Relaxed crystal structures

Fe3GeSi2 (P6/mmm), relaxed in r2SCAN:
{"group": "P6/mmm", "cell": {"a": 4.892, "c": 3.912}, "sites": [["Fe", "3f", 0.5, 0, 0], ["Ge", "1a", 0, 0, 0], ["Si", "2d", "1/3", "2/3", 0.5]]}

Fe5CoGa2 (R3m), relaxed in r2SCAN:
{"group": "R3m", "cell": {"a": 4.065, "c": 20.043}, "sites": [["Ga", "3a", 0, 0, 0], ["Co", "3a", 0, 0, 0.1225], ["Fe", "3a", 0, 0, 0.246], ["Fe", "3a", 0, 0, 0.3701], ["Ga", "3a", 0, 0, 0.4942], ["Fe", "3a", 0, 0, 0.6218], ["Fe", "3a", 0, 0, 0.7476], ["Fe", "3a", 0, 0, 0.8735]]}
